Relaxed surfaces of AlTiTaO6 (P42nm)

Miller indices refer to the conventional cell with roughly a = 4.6 Å, c = 8.9 Å. A slab's termination, or an adsorbate's site, needn't be the most stable one. Unless it was free, the lattice is the bulk crystal's, which may come from another functional.

A (110) slab (8 Al, 48 O, 8 Ta and 8 Ti atoms), relaxed in r2SCAN:
72
Lattice="6.4701 0 0 0 8.8667 0 0 0 27.2033" pbc="T T F"
O 0 4.394 7.274
O 0 1.444 7.435
O 0 7.418 7.459
Ti 0 2.89 8.382
Ta 0 5.853 8.434
Al 0 8.86 8.545
O 2.03 2.992 8.589
O 4.44 2.992 8.589
O 2.043 5.859 8.607
O 4.427 5.859 8.607
O 1.993 8.859 8.576
O 4.477 8.859 8.576
Ta 3.235 1.477 8.924
Ti 3.235 7.341 8.919
Al 3.235 4.431 8.954
O 0 1.401 9.914
O 0 4.472 9.916
O 0 7.453 9.96
O 3.235 7.436 10.714
O 3.235 1.418 10.76
O 3.235 4.434 10.754
Al 0 4.444 11.729
Ta 0 1.473 11.807
Ti 0 7.371 11.763
O 1.272 2.997 11.937
O 5.198 2.997 11.937
O 1.308 0.005 11.958
O 5.162 0.005 11.958
O 1.253 5.881 11.955
O 5.218 5.881 11.955
Al 3.235 0.006 12.089
Ta 3.235 5.901 12.139
Ti 3.235 2.958 12.161
O 3.235 1.462 13.253
O 3.235 7.441 13.251
O 3.235 4.416 13.361
O 0 4.416 13.842
O 0 1.462 13.95
O 0 7.441 13.952
Ti 0 2.958 15.042
Al 0 0.006 15.115
Ta 0 5.901 15.065
O 1.927 0.005 15.245
O 4.543 0.005 15.245
O 1.983 5.881 15.249
O 4.488 5.881 15.249
O 1.963 2.997 15.266
O 4.507 2.997 15.266
Ta 3.235 1.473 15.396
Ti 3.235 7.371 15.44
Al 3.235 4.444 15.475
O 0 1.418 16.443
O 0 4.434 16.449
O 0 7.436 16.49
O 3.235 7.453 17.243
O 3.235 1.401 17.289
O 3.235 4.472 17.288
Al 0 4.431 18.25
Ta 0 1.477 18.279
Ti 0 7.341 18.284
O 1.205 2.992 18.614
O 5.265 2.992 18.614
O 1.192 5.859 18.596
O 5.278 5.859 18.596
O 1.242 8.859 18.627
O 5.228 8.859 18.627
Al 3.235 8.86 18.658
Ti 3.235 2.89 18.821
Ta 3.235 5.853 18.769
O 3.235 7.418 19.745
O 3.235 1.444 19.768
O 3.235 4.394 19.93

A (100) slab (6 Al, 36 O, 6 Ta and 6 Ti atoms), relaxed in r2SCAN:
54
Lattice="4.5751 0 0 0 8.8667 0 0 0 28.1748" pbc="T T F"
O 3.896 4.406 7.332
O 4.015 7.432 7.43
O 3.872 1.439 7.478
Ti 4.388 2.879 8.316
Ta 4.425 5.883 8.389
Al 4.469 8.864 8.454
O 0.983 1.388 9.168
O 1.051 4.481 9.161
O 1.007 7.43 9.237
O 3.195 2.995 9.747
O 3.185 5.874 9.778
O 3.229 8.849 9.804
Al 2.219 4.441 10.605
Ta 2.217 1.493 10.65
Ti 2.181 7.409 10.666
O 1.349 3.007 11.499
O 1.382 5.873 11.515
O 1.325 0 11.573
O 3.611 4.423 12.009
O 3.663 1.449 12.076
O 3.658 7.429 12.075
Ta 4.512 5.893 12.909
Al 4.517 0 12.966
Ti 4.505 2.921 12.972
O 0.858 1.439 13.813
O 0.892 4.426 13.842
O 0.875 7.428 13.837
O 3.162 2.995 14.338
O 3.18 8.859 14.333
O 3.145 5.872 14.361
Al 2.23 4.434 15.208
Ti 2.217 7.354 15.203
Ta 2.225 1.46 15.266
O 1.371 2.995 16.1
O 1.376 5.882 16.099
O 1.323 8.856 16.166
O 3.613 4.434 16.602
O 3.67 1.44 16.66
O 3.637 7.44 16.676
Ti 4.469 2.975 17.509
Ta 4.504 5.926 17.525
Al 4.506 0.008 17.569
O 0.897 1.441 18.397
O 0.941 4.415 18.37
O 0.907 7.428 18.428
O 3.294 2.997 18.938
O 3.339 0.047 19.014
O 3.27 5.822 19.007
Al 2.182 4.431 19.721
Ta 2.138 1.45 19.786
Ti 2.101 7.312 19.859
O 1.727 2.998 20.745
O 1.585 5.872 20.697
O 1.609 8.839 20.843
